Relaxed surfaces of CaRbSi5Al3O16 (P-1)

Miller indices refer to the conventional cell with roughly a = 10.4 Å, b = 5.2 Å, c = 15.4 Å, alpha = 90.0°, beta = 90.0°, gamma = 120.0°. A slab's termination, or an adsorbate's site, needn't be the most stable one. Unless it was free, the lattice is the bulk crystal's, which may come from another functional.

A (001) slab (6 Al, 2 Ca, 32 O, 2 Rb and 10 Si atoms), relaxed in r2SCAN+rVV10:
52
Lattice="5.176 0 0 -0.0046 8.9795 0 0 0 31.2981" pbc="T T F"
Rb 1.297 6.726 8.278
O 4.985 4.118 9.717
O 4.142 6.793 9.721
O 5.116 0.221 9.836
O 2.294 4.779 9.765
O 1.643 2.225 9.856
O 2.481 8.763 9.859
Si 1.226 3.731 10.345
Si 1.339 0.776 10.442
Al 3.837 5.195 10.402
Si 3.928 8.23 10.402
O 1.232 3.718 11.944
O 3.932 8.237 11.981
O 1.316 0.724 12.059
O 3.87 5.278 12.124
Al 1.278 3.754 13.625
Si 1.305 0.753 13.672
Si 3.871 5.24 13.699
Al 3.892 8.218 13.67
O 4.959 0.547 14.244
O 1.886 2.18 14.218
O 2.237 8.516 14.247
O 4.82 4.024 14.281
O 2.342 5.02 14.28
O 4.444 6.664 14.318
Ca 3.877 2.28 15.636
Ca 1.294 6.699 15.662
O 0.727 2.315 16.98
O 2.829 3.96 17.018
O 0.351 4.955 17.017
O 2.935 0.464 17.051
O 3.286 6.8 17.08
O 0.213 8.433 17.054
Al 1.28 0.762 17.628
Si 1.301 3.739 17.599
Si 3.867 8.227 17.626
Al 3.894 5.225 17.673
O 1.302 3.702 19.174
O 3.855 8.256 19.239
O 1.24 0.742 19.317
O 3.939 5.261 19.354
Si 1.243 0.75 20.896
Al 1.334 3.785 20.896
Si 3.833 8.204 20.856
Si 3.945 5.249 20.954
O 2.69 0.216 21.439
O 3.528 6.754 21.442
O 2.878 4.2 21.533
O 0.055 8.758 21.462
O 1.029 2.186 21.577
O 0.186 4.861 21.582
Rb 3.874 2.253 23.02

A (10-1) slab (12 Al, 4 Ca, 64 O, 4 Rb and 20 Si atoms), relaxed in r2SCAN+rVV10:
104
Lattice="5.176 0 0 -0.0349 17.861 0 0 0 30.8268" pbc="T T F"
O 3.042 10.688 8.231
O 2.573 1.165 8.289
O 4.149 3.954 8.443
O 1.314 13.377 8.693
Al 3.738 2.372 8.848
O 4.304 6.666 8.889
Al 1.842 11.78 8.934
Rb 1.72 7.812 8.975
O 0.475 15.852 9.225
O 5.107 1.383 9.346
O 0.453 10.82 9.328
Si 4.424 5.223 9.442
Si 1.525 1.271 9.529
Si 4.052 10.737 9.493
Ca 3.799 16.816 9.737
Si 1.142 14.545 9.797
O 2.263 2.689 10.124
O 0.763 4.926 10.088
O 3.302 12.084 10.182
O 1.913 0.071 10.523
O 3.682 9.512 10.5
O 2.667 14.809 10.452
O 3.363 4.936 10.738
Si 1.945 4.179 10.854
Al 3.716 13.548 11.091
O 0.252 13.955 11.11
O 4.721 16.968 11.967
Si 3.933 9.237 12.069
Al 1.159 17.694 12.1
O 0.165 8.465 12.216
O 1.557 3.978 12.403
O 2.763 8.254 12.594
O 1.168 1.41 12.706
O 3.252 13.214 12.775
O 3.926 10.649 12.871
O 2.219 16.531 12.915
Si 3.772 16.91 13.308
Si 1.327 8.424 13.368
Ca 1.183 14.471 13.381
Si 1.211 2.787 13.506
Rb 3.889 5.601 13.581
Si 3.883 12.033 13.714
O 3.855 0.431 14.066
O 1.32 9.812 14.134
O 4.977 3.103 14.195
O 0.232 12.428 14.161
O 4.373 15.657 14.196
O 1.092 7.129 14.274
O 2.328 2.822 14.648
Al 3.819 1.978 14.835
Al 1.308 11.273 14.985
O 2.964 11.908 15.056
O 2.133 14.793 15.771
Al 3.789 15.428 15.842
Al 1.313 6.861 15.991
O 2.804 6.018 16.179
O 4.04 1.711 16.553
O 0.155 5.736 16.632
O 0.724 11.044 16.63
O 4.865 14.273 16.666
O 3.777 16.889 16.693
O 1.277 8.408 16.76
Si 1.214 14.667 17.113
Rb 1.243 3.239 17.246
Si 3.921 6.052 17.32
Ca 3.914 12.229 17.445
Si 3.805 0.416 17.459
Si 1.325 9.79 17.518
O 2.878 10.17 17.912
O 1.171 16.051 17.956
O 3.964 7.43 18.12
O 1.845 13.487 18.052
O 2.369 0.586 18.233
O 3.575 4.862 18.424
O 4.967 0.375 18.611
Al 3.938 9.007 18.726
Si 1.164 17.463 18.758
O 0.376 9.733 18.86
O 4.844 12.746 19.717
Al 1.381 13.153 19.735
Si 3.187 4.66 19.972
O 1.769 3.903 20.089
O 3.219 8.769 20.304
O 1.415 17.189 20.327
O 2.43 11.891 20.375
O 1.795 14.617 20.645
O 4.369 3.913 20.739
O 2.869 6.15 20.702
Si 3.955 12.156 21.03
Ca 1.298 9.885 21.089
Si 3.607 7.569 21.298
Si 1.045 15.964 21.333
Si 0.708 3.616 21.384
O 0.025 7.456 21.481
O 4.644 15.881 21.498
O 4.622 10.849 21.602
Rb 3.412 1.028 21.851
O 0.828 2.174 21.938
Al 3.255 14.921 21.893
Al 1.394 6.468 21.979
O 3.783 13.323 22.134
O 0.983 4.886 22.384
O 2.559 7.674 22.538
O 2.055 16.013 22.596

A (2-11) slab (18 Al, 6 Ca, 96 O, 6 Rb and 30 Si atoms), relaxed in r2SCAN+rVV10 with the first 58 atoms held:
156
Lattice="10.3622 0 0 2.5964 16.0928 0 0 0 28.9232" pbc="T T F"
Ca 1.259 1.906 12.322
Ca 6.49 1.876 12.297
Si 3.843 7.299 12.255
Al 9.094 7.363 12.298
Al 11.614 12.512 12.32
Si 6.503 12.576 12.364
O 2.42 7.992 12.53
O 3.297 0.526 12.638
O 8.477 0.555 12.622
O 7.545 8.129 12.564
O 3.884 5.748 12.702
O 9.026 5.708 12.789
O 4.97 8.156 13.048
Si 3.866 4.205 13.181
Si 9.054 4.189 13.205
O 10.257 8.295 13.174
O 2.341 3.736 13.536
O 7.532 3.658 13.58
Si 1.312 7.817 13.743
Si 6.445 7.767 13.658
O 6.234 12.412 13.956
O 11.169 12.355 13.985
O 6.425 6.254 14.125
O 1.317 6.277 14.155
Al 3.866 0.407 14.319
Al 9.06 0.379 14.294
O 5.528 1.041 14.415
O 0.327 1.082 14.389
Rb 9.079 10.53 14.412
O 4.805 4.003 14.508
O 10.006 3.961 14.534
Rb 3.85 10.606 14.511
Al 6.467 4.636 14.604
Al 1.273 4.664 14.629
O 6.505 14.882 14.798
O 11.612 14.858 14.769
O 1.761 8.781 14.939
O 6.695 8.724 14.968
Si 11.617 13.319 15.181
O 2.8 1.385 15.343
Si 6.484 13.369 15.265
O 7.991 1.308 15.387
Si 6.467 0.838 15.742
Si 1.278 0.854 15.718
O 2.672 12.841 15.749
O 7.959 12.98 15.876
O 3.903 15.428 16.134
O 9.045 15.388 16.221
O 1.856 4.488 16.301
O 7.036 4.517 16.285
O 5.384 13.007 16.359
O 10.509 13.144 16.393
Ca 9.073 3.137 16.602
Ca 3.842 3.167 16.626
Si 6.426 8.56 16.559
Al 11.677 8.624 16.603
Al 3.835 13.772 16.625
Si 9.086 13.837 16.669
O 6.871 3.364 7.983
O 1.836 3.498 8.119
O 2.969 6.18 8.218
O 8.322 6.245 8.151
Ca 3.9 0.461 8.36
O 1.535 0.672 8.527
O 6.225 0.57 8.568
Al 7.136 4.999 8.605
Si 1.935 5.003 8.756
Si 6.363 2.17 8.95
Si 1.21 2.191 9.018
O 5.547 5.621 9.064
O 10.847 5.56 9.107
O 4.745 2.456 9.246
O 10.047 2.499 9.291
O 8.681 11.103 9.426
Si 4.092 6.098 9.464
Si 9.294 6.084 9.451
O 3.844 11.018 9.516
Rb 11.534 9.999 9.775
Rb 6.388 9.798 9.903
Al 9.21 15.4 9.942
O 8.394 4.747 9.983
O 8.711 13.769 9.982
Al 3.966 15.373 9.975
O 3.098 4.8 10.053
O 3.758 13.69 10.063
O 5.718 15.671 10.19
O 10.863 15.766 10.171
O 7.278 2.364 10.296
O 2.162 2.381 10.36
Al 8.888 3.104 10.394
Al 3.714 3.156 10.431
O 9.398 7.235 10.533
Si 8.924 12.194 10.521
O 4.079 7.242 10.597
Si 3.839 12.114 10.639
O 5.49 0.117 11.149
O 0.323 0.163 11.094
O 10.357 12.029 11.259
O 5.272 12.006 11.529
Si 6.611 15.625 11.548
Si 11.768 15.642 11.488
O 2.739 11.79 11.814
O 7.878 11.932 11.858
O 9.602 3.208 11.994
O 4.473 3.272 11.978
O 11.917 14.215 12.099
O 6.643 14.176 12.15
O 11.374 6.92 16.824
O 6.286 6.96 16.773
O 0.73 1.835 16.929
O 5.859 1.771 16.945
O 5.051 9.204 17.065
O 10.19 9.346 17.109
Si 1.161 5.494 17.436
Si 6.318 5.511 17.375
O 7.657 9.13 17.394
O 2.572 9.107 17.664
O 4.843 4.926 17.774
O 10.01 4.88 17.829
Si 9.09 9.022 18.284
O 8.85 13.894 18.326
Si 4.005 8.942 18.403
O 3.531 13.901 18.39
Al 1.445 1.94 18.53
Al 6.619 1.887 18.493
O 3.055 2.679 18.627
O 8.171 2.662 18.563
O 7.211 5.465 18.733
O 2.066 5.37 18.752
O 7.234 0.243 18.87
O 1.939 0.296 18.941
Al 8.963 5.762 18.948
O 4.218 7.367 18.942
O 9.172 7.446 18.86
Al 3.719 5.736 18.981
Rb 6.541 11.338 19.02
Rb 11.757 11.136 19.148
O 9.085 10.118 19.407
O 4.248 10.033 19.498
Si 8.837 15.038 19.46
Si 3.635 15.051 19.472
O 10.648 2.544 19.632
O 5.588 2.587 19.677
O 12.445 15.576 19.816
Si 9.123 2.852 19.905
O 7.382 15.515 19.86
Si 3.97 2.873 19.973
Si 8.398 0.04 20.167
Al 3.197 0.044 20.318
O 8.798 4.371 20.396
O 4.108 4.473 20.355
Ca 6.432 4.582 20.563
O 9.96 14.956 20.705
O 8.497 1.545 20.804
O 4.607 14.891 20.772
O 3.462 1.679 20.94

A (101) slab (18 Al, 6 Ca, 96 O, 6 Rb and 30 Si atoms), relaxed in r2SCAN+rVV10:
156
Lattice="5.176 0 0 -0.0441 17.8685 0 0 0 38.7066" pbc="T T F"
O 5.14 2.27 8.212
O 0.332 12.356 8.384
O 3.205 7.394 8.478
O 3.842 10.081 8.54
O 1.238 17.673 8.52
Rb 0.636 6.273 8.727
Si 1.006 1.309 8.971
O 2.085 14.866 9.004
Si 4.432 11.44 9.198
Al 1.616 13.164 9.237
Si 3.367 8.685 9.329
O 2.352 2.015 9.447
Al 3.985 2.496 9.514
O 3.191 12.458 9.57
Al 1.882 16.478 9.596
O 1.99 9.098 10.149
Ca 4.063 14.535 10.23
O 3.461 16.838 10.343
O 5.068 1.152 10.36
O 4.181 3.959 10.394
O 4.578 8.447 10.492
O 0.053 10.938 10.542
O 0.764 13.5 10.77
Si 0.62 9.458 10.924
O 0.796 16.622 11.029
Si 4.667 17.583 11.11
Si 3.864 4.078 11.962
O 2.426 4.814 12.193
O 2.775 14.319 12.215
Si 1.31 13.551 12.276
O 0.89 9.365 12.509
O 3.832 2.636 12.654
O 5.003 5.008 12.675
O 4.409 17.799 12.705
O 1.373 12.154 12.977
O 0.304 14.6 13.08
Si 1.286 4.783 13.342
Rb 3.695 7.831 13.361
Al 3.851 14.198 13.599
Ca 1.278 16.597 13.634
Al 3.851 1.284 13.678
Al 1.25 10.594 13.698
O 1.323 3.369 14.14
O 2.22 0.89 14.278
O 1.581 6.031 14.312
O 3.83 12.703 14.343
O 2.72 10.265 14.559
O 3.247 15.555 14.576
Si 1.273 2.018 15.019
O 0.079 10.559 14.971
O 4.91 1.463 15.097
Si 3.841 11.286 15.071
O 4.869 7.006 15.849
Si 1.157 6.361 15.876
O 0.206 16.387 15.896
Si 3.87 15.777 16.061
O 1.84 2.248 16.535
O 2.208 7.411 16.47
O 1.208 4.971 16.663
O 3.563 11.655 16.665
O 3.868 14.359 16.831
O 2.94 16.882 16.828
Al 3.758 7.109 17.172
Al 1.269 16.53 17.317
Rb 1.295 9.949 17.353
Ca 3.871 1.137 17.467
Al 1.257 3.573 17.592
Si 3.832 12.932 17.604
O 3.815 5.665 18.135
O 1.223 15.04 18.104
O 4.799 3.167 18.165
O 4.118 8.486 18.193
O 0.743 0.032 18.273
O 0.065 12.695 18.371
O 2.655 12.929 18.715
Si 3.841 4.29 18.9
Si 1.229 13.699 18.948
O 2.321 3.656 19.013
O 2.85 0.861 19.694
Si 1.33 0.226 19.807
Si 3.899 8.686 19.758
O 2.473 9.456 19.991
O 5.063 9.69 20.336
O 4.428 4.484 20.434
O 0.372 1.35 20.541
O 1.009 13.899 20.513
O 3.904 7.344 20.602
O 1.312 16.72 20.572
Al 3.915 0.944 21.115
Si 1.295 9.452 21.103
Ca 1.301 3.379 21.24
Al 3.858 5.855 21.39
Rb 3.832 12.435 21.354
Al 1.369 15.276 21.534
O 2.187 5.503 21.879
O 1.26 8.026 21.876
O 1.564 10.729 22.042
O 3.919 17.414 22.044
O 3.331 2.269 22.172
O 2.919 14.974 22.236
Si 1.257 6.607 22.646
O 4.921 5.998 22.81
Si 3.97 16.024 22.831
O 0.259 15.379 22.857
O 0.262 3.054 23.609
Si 1.287 11.099 23.636
Si 3.898 2.499 23.688
O 5.048 11.826 23.736
O 1.881 6.829 24.13
O 2.408 12.12 24.147
O 2.951 3.626 24.428
O 1.298 9.681 24.364
O 3.546 16.354 24.395
O 3.848 1.147 24.567
Al 1.32 3.232 25.029
Al 3.877 11.79 25.009
Ca 3.849 5.788 25.072
Al 1.276 8.187 25.107
Rb 1.433 14.554 25.345
Si 3.841 17.602 25.364
O 4.823 7.785 25.627
O 3.754 10.231 25.73
O 0.718 4.586 26.002
O 0.124 17.377 26.032
O 1.339 1.88 26.053
O 4.237 13.019 26.198
Si 3.817 8.834 26.43
O 2.353 8.065 26.492
O 2.702 17.571 26.514
Si 1.308 0.438 26.745
Si 0.461 4.802 27.597
O 4.331 5.763 27.678
Si 4.507 12.927 27.782
O 4.363 8.885 27.936
O 5.074 11.447 28.165
O 0.549 13.938 28.215
O 0.99 0.558 28.313
O 0.103 3.364 28.347
O 1.667 5.547 28.363
Ca 1.065 7.85 28.477
O 3.137 13.286 28.557
Al 3.245 5.907 29.11
O 1.936 9.927 29.137
Al 1.186 2.021 29.193
O 2.819 2.501 29.26
Si 1.76 13.7 29.378
Al 3.512 9.221 29.47
Si 0.695 10.945 29.509
Si 4.165 3.207 29.736
O 3.042 7.519 29.703
Rb 4.491 16.112 29.98
O 3.889 4.712 30.187
O 1.286 12.304 30.166
O 1.922 14.991 30.229
O 4.796 10.029 30.322
O 0.031 2.247 30.494

A (001) slab (12 Al, 4 Ca, 64 O, 4 Rb and 20 Si atoms), relaxed in r2SCAN+rVV10:
104
Lattice="10.3521 0 0 5.1714 8.9795 0 0 0 31.3899" pbc="T T F"
Rb 3.856 2.264 8.33
Rb 6.495 6.683 8.302
O 7.991 4.32 9.723
O 6.155 2.16 9.794
O 11.374 2.199 9.762
O 2.84 4.222 9.8
O 5.337 4.799 9.768
O 10.548 4.969 9.819
O 2.693 0.223 9.898
O 7.883 0.188 9.898
O 13.985 6.749 9.862
O 8.666 6.793 9.932
O 5.301 8.696 9.913
O 10.426 8.73 9.891
Si 6.45 0.73 10.438
Al 6.541 3.731 10.434
Al 11.636 3.793 10.424
Si 3.921 5.228 10.403
Si 9.099 5.259 10.391
Si 1.244 0.791 10.454
Si 9.025 8.239 10.518
Si 14.207 8.213 10.483
O 6.442 0.71 12.023
O 1.262 0.758 12.034
O 9.041 5.249 11.99
O 3.929 5.262 11.993
O 14.224 8.234 12.101
O 9.032 8.28 12.127
O 6.492 3.698 12.159
O 11.642 3.71 12.157
Al 1.283 0.767 13.723
Al 6.465 0.755 13.708
Si 6.477 3.733 13.735
Si 11.643 3.742 13.73
Al 3.888 5.225 13.677
Al 9.057 5.226 13.671
Si 9.046 8.235 13.741
Si 14.227 8.226 13.715
O 2.935 0.47 14.314
O 8.122 0.465 14.288
O 5.902 2.309 14.35
O 2.818 3.961 14.32
O 7.999 3.958 14.331
O 5.524 4.947 14.318
O 10.694 4.959 14.316
O 8.463 6.805 14.272
O 13.641 6.801 14.266
O 5.396 8.432 14.289
O 10.571 8.435 14.302
O 11.073 2.321 14.36
Ca 3.879 2.287 15.706
Ca 9.055 2.284 15.704
Ca 6.469 6.696 15.686
Ca 11.644 6.692 15.684
O 4.451 6.659 17.03
O 9.621 6.671 17.04
O 4.953 0.545 17.088
O 10.128 0.548 17.101
O 1.882 2.178 17.124
O 7.06 2.175 17.118
O 4.829 4.02 17.074
O 10 4.033 17.072
O 7.525 5.021 17.058
O 12.705 5.018 17.07
O 7.402 8.514 17.102
O 12.588 8.51 17.076
Si 6.478 0.744 17.648
Si 1.297 0.754 17.675
Al 6.466 3.753 17.718
Al 11.636 3.755 17.713
Si 3.88 5.237 17.66
Si 9.046 5.246 17.655
Al 9.058 8.225 17.681
Al 14.24 8.213 17.667
O 3.882 5.269 19.233
O 9.032 5.282 19.231
O 1.3 0.745 19.288
O 6.492 0.7 19.263
O 6.482 3.731 19.4
O 11.595 3.718 19.397
O 14.261 8.222 19.356
O 9.081 8.269 19.367
Si 6.498 0.74 20.872
Si 1.317 0.766 20.906
Si 14.28 8.189 20.936
Si 6.425 3.72 20.998
Si 11.603 3.752 20.987
Al 3.887 5.186 20.966
Al 8.983 5.249 20.956
Si 9.073 8.249 20.952
O 5.098 0.25 21.499
O 10.222 0.283 21.477
O 1.538 2.23 21.527
O 6.857 2.187 21.458
O 7.641 8.792 21.491
O 12.831 8.757 21.492
O 4.975 4.011 21.571
O 10.187 4.18 21.622
O 12.683 4.757 21.59
O 4.149 6.781 21.628
O 9.368 6.819 21.596
O 7.533 4.659 21.667
Rb 9.028 2.296 23.087
Rb 11.667 6.715 23.059

A (-112) slab (18 Al, 6 Ca, 96 O, 6 Rb and 30 Si atoms), relaxed in r2SCAN+rVV10 with the first 56 atoms held:
156
Lattice="8.9795 0 0 -0.0023 18.5706 0 0 0 28.8391" pbc="T T F"
Al 3.749 13.312 12.219
Si 0.744 13.329 12.255
Al 5.221 18.08 12.315
Si 8.226 18.064 12.28
O 6.789 8.445 12.476
Al 5.212 9.197 12.537
Si 8.216 9.141 12.614
O 2.169 13.464 13.043
O 4.05 8.06 13.128
O 8.257 0.843 13.166
O 8.431 16.746 13.231
O 5.262 0.897 13.266
O 0.276 8.049 13.267
O 4.949 16.639 13.323
O 0.211 3.336 13.43
Rb 6.681 5.69 13.388
O 8.507 13.286 13.352
Ca 6.7 14.986 13.351
O 8.245 10.462 13.484
O 5.274 10.617 13.52
O 5.017 13.26 13.464
O 4.217 3.31 13.634
O 2.308 16.406 13.614
Si 8.218 2.195 14.05
O 6.756 2.857 14.115
Si 5.239 2.205 14.176
Si 5.235 11.921 14.403
Al 8.211 11.88 14.401
Al 0.757 16.638 14.438
Si 3.732 16.597 14.436
O 2.214 7.091 14.724
Si 3.73 7.742 14.663
Si 0.752 7.753 14.789
O 4.752 6.637 15.205
O 6.659 12.112 15.225
O 3.693 17.901 15.319
O 8.759 6.612 15.409
O 3.95 15.258 15.375
O 0.722 18.056 15.355
Rb 2.289 4.257 15.451
O 4.018 11.879 15.516
Ca 2.268 13.532 15.489
O 0.46 15.232 15.487
O 8.694 1.898 15.573
O 3.707 9.051 15.573
O 0.536 11.772 15.608
O 4.919 1.888 15.711
O 0.713 9.104 15.673
O 6.798 15.054 15.796
Si 0.754 0.807 16.226
Al 3.757 0.75 16.302
O 2.18 1.503 16.363
Al 3.746 10.438 16.524
Si 0.741 10.454 16.559
Al 5.218 15.206 16.62
Si 8.223 15.19 16.585
O 6.766 11.645 8.097
Al 5.188 12.229 8.559
O 4.825 4.075 8.746
O 4.088 10.98 8.748
Si 8.137 12.156 8.662
O 8.962 3.391 8.865
O 8.452 13.644 8.877
O 5.164 13.832 8.941
O 8.736 0.401 8.974
O 0.164 10.995 9.015
O 4.915 1.046 9.127
Rb 6.73 8.296 9.131
Ca 6.489 18.041 9.142
O 1.787 16.894 9.207
O 2.278 1.152 9.278
O 4.677 6.781 9.286
O 8.194 16.48 9.351
Al 0.688 1.877 9.463
O 6.963 5.356 9.485
Si 0.429 17.594 9.542
Al 5.306 2.701 9.637
Si 5.26 5.373 9.637
O 5.133 16.412 9.565
Si 7.881 4.053 9.885
Si 3.595 0.971 10.132
Al 8.252 14.934 10.11
Si 5.269 14.961 10.126
O 6.888 2.824 10.291
O 2.227 9.981 10.325
Si 3.741 10.621 10.308
Si 0.775 10.605 10.523
O 4.003 2.398 10.909
O 4.803 9.589 10.88
O 6.706 14.647 10.924
Rb 2.507 6.995 10.961
O 8.769 9.472 11.086
O 3.733 11.99 11.131
O 0.833 2.227 11.172
O 8.701 4.628 11.206
O 4.897 4.939 11.22
O 4.084 14.695 11.235
Ca 2.541 16.418 11.172
O 0.47 17.888 11.215
O 3.823 18.33 11.209
O 0.559 14.599 11.267
O 0.703 11.968 11.353
O 6.789 17.925 11.529
Si 0.792 3.622 11.929
Al 3.831 3.794 11.997
O 2.199 4.384 12.078
O 6.77 5.564 16.761
Al 5.138 6.153 16.842
Si 8.177 6.325 16.91
O 2.178 10.593 17.31
O 8.264 16.55 17.486
O 4.073 5.009 17.619
O 0.269 5.32 17.633
O 5.144 10.188 17.63
O 8.497 10.631 17.624
O 4.883 13.823 17.604
O 8.408 13.92 17.572
O 8.137 7.721 17.667
Ca 6.426 12.1 17.667
O 5.234 16.528 17.708
O 0.2 0.476 17.753
Rb 6.462 2.952 17.878
O 4.967 7.55 17.93
O 2.261 13.871 17.915
O 4.167 0.358 17.959
Si 8.192 17.913 18.316
O 2.081 7.124 18.548
Si 5.226 17.897 18.531
O 6.74 18.537 18.514
Si 5.375 8.976 18.707
Al 0.715 13.584 18.729
Si 3.698 13.558 18.713
Si 1.088 5.894 18.954
Si 3.709 4.574 19.202
Al 3.664 7.247 19.202
Si 8.538 10.924 19.297
O 3.834 12.106 19.274
O 2.007 4.592 19.355
Al 8.281 8.07 19.376
O 0.773 12.038 19.489
O 4.292 3.167 19.553
O 6.691 8.796 19.561
O 7.18 11.624 19.632
Rb 2.239 1.651 19.708
O 4.054 8.902 19.712
Ca 2.478 10.477 19.697
O 8.803 17.523 19.824
O 0.233 9.546 19.865
O 3.803 14.686 19.898
O 0.007 6.557 19.974
O 0.515 14.874 19.962
O 4.145 5.872 20.093
O 4.879 17.538 20.091
Si 0.83 16.362 20.177
Al 3.779 16.289 20.28
O 2.202 16.873 20.742

A (011) slab (18 Al, 6 Ca, 96 O, 6 Rb and 30 Si atoms), relaxed in r2SCAN+rVV10 with the first 68 atoms held:
156
Lattice="10.3668 0 0 2.5603 16.0731 0 0 0 29.6382" pbc="T T F"
O 7.39 6.881 12.258
O 7.735 12.952 12.322
O 2.558 12.943 12.405
Al 2.606 2.74 12.495
Al 7.756 2.758 12.506
O 4.228 2.034 12.596
O 9.424 2.123 12.602
Rb 5.227 8.638 12.651
Rb 10.286 8.677 12.68
O 6.089 15.193 12.729
O 11.286 15.281 12.735
Al 2.541 14.575 12.835
Al 7.758 14.557 12.824
O 2.589 4.373 12.926
O 7.779 4.363 13.008
O 8.124 10.434 13.072
O 2.855 10.48 13.265
Si 2.619 5.892 13.37
Si 7.744 5.89 13.463
O 1.524 1.821 13.567
O 6.702 1.788 13.562
Si 5.173 2.29 13.93
Si 10.369 2.315 13.921
O 9.264 6.268 13.988
O 3.991 6.389 14.009
O 5.135 3.805 14.356
O 10.401 3.866 14.372
O 1.424 6.149 14.465
O 3.141 14.697 14.508
O 8.326 14.749 14.498
O 6.741 6.152 14.682
Al 7.753 10.624 14.75
Ca 7.749 0.014 14.809
Si 10.374 5.427 14.788
Ca 5.178 16.059 14.829
Al 5.174 5.449 14.888
Si 2.553 10.646 14.851
O 6.186 9.921 14.956
O 4.602 1.324 15.141
O 9.787 1.376 15.13
O 11.503 9.924 15.173
O 2.527 12.207 15.267
O 7.792 12.268 15.282
O 8.936 9.684 15.629
O 3.663 9.805 15.65
Si 2.558 13.758 15.717
Si 7.754 13.783 15.708
O 6.225 14.285 16.076
O 11.403 14.253 16.071
Si 5.183 10.183 16.175
Si 10.308 10.182 16.268
O 10.072 5.593 16.373
O 4.803 5.639 16.566
O 5.148 11.71 16.63
O 10.338 11.7 16.713
Al 5.169 1.516 16.814
Al 10.386 1.498 16.803
O 1.641 0.792 16.904
O 6.838 0.881 16.91
Rb 2.641 7.396 16.958
Rb 7.7 7.435 16.988
O 3.503 13.95 17.037
O 8.699 14.039 17.043
Al 5.172 13.315 17.132
Al 10.321 13.333 17.143
O 10.369 3.131 17.234
O 5.193 3.121 17.316
O 5.537 9.192 17.38
O 9.893 8.854 8.038
Rb 7.738 10.487 8.02
O 4.795 5.979 8.083
O 10.157 6.105 8.099
O 6.445 3.208 8.425
O 1.197 3.341 8.469
Al 5.267 4.433 8.782
Al 10.359 4.588 8.788
Si 9.755 7.536 8.825
O 5.503 11.675 8.854
Si 4.462 7.03 9.197
O 3.804 3.774 9.438
O 8.985 3.785 9.495
O 8.31 7.277 9.534
O 2.958 7.269 9.554
Si 2.224 3.62 9.678
Si 7.408 3.588 9.69
O 6.567 5.038 10.018
O 1.491 5.103 10.109
O 5.576 7.563 10.136
O 10.786 7.485 10.228
O 8.434 0.185 10.302
Si 5.161 11.883 10.349
O 5.801 16.021 10.27
Si 1.745 6.688 10.513
Al 7.119 6.691 10.547
Ca 5.091 1.039 10.649
Ca 10.373 1.095 10.653
O 8.788 11.228 10.659
O 10.458 13.678 10.746
Al 10.274 12.019 10.849
O 1.931 2.597 10.882
O 7.054 2.605 10.911
O 3.751 11.147 10.855
O 5.118 13.44 10.916
O 11.525 10.991 11.347
Si 5.189 15.003 11.332
Si 10.404 15.195 11.318
O 6.211 11.042 11.356
O 3.638 15.468 11.77
O 8.833 15.505 11.768
Si 2.608 11.438 11.932
Si 7.689 11.425 11.862
O 2.265 6.821 12.036
O 10.663 9.252 17.602
Si 10.319 4.636 17.706
Si 5.238 4.648 17.776
O 4.094 0.568 17.87
O 9.29 0.605 17.869
Si 2.523 0.878 18.32
Si 7.738 1.071 18.306
O 6.716 5.031 18.282
O 1.402 5.082 18.292
O 7.809 2.634 18.722
O 5.873 13.468 18.727
Al 2.653 4.054 18.789
O 9.176 4.927 18.783
O 10.996 13.476 18.756
O 2.47 2.395 18.893
O 4.14 4.845 18.979
Ca 2.554 14.978 18.985
Ca 7.836 15.034 18.989
Al 5.808 9.383 19.091
Si 11.183 9.385 19.125
Si 7.766 4.19 19.289
O 4.493 15.888 19.337
O 7.126 0.052 19.368
O 2.141 8.588 19.411
O 7.351 8.51 19.502
O 11.436 10.97 19.529
O 6.361 11.035 19.621
Si 5.519 12.485 19.948
Si 10.703 12.453 19.96
O 4.617 8.796 20.104
O 9.969 8.804 20.085
O 3.942 12.288 20.143
O 9.123 12.299 20.2
Si 8.465 9.043 20.441
O 7.425 4.398 20.784
Si 3.172 8.537 20.813
Al 2.568 11.485 20.851
Al 7.66 11.64 20.857
O 11.731 12.732 21.169
O 6.482 12.865 21.214
O 2.771 9.968 21.54
Rb 5.189 5.587 21.618
O 3.034 7.219 21.6
O 8.132 10.094 21.555
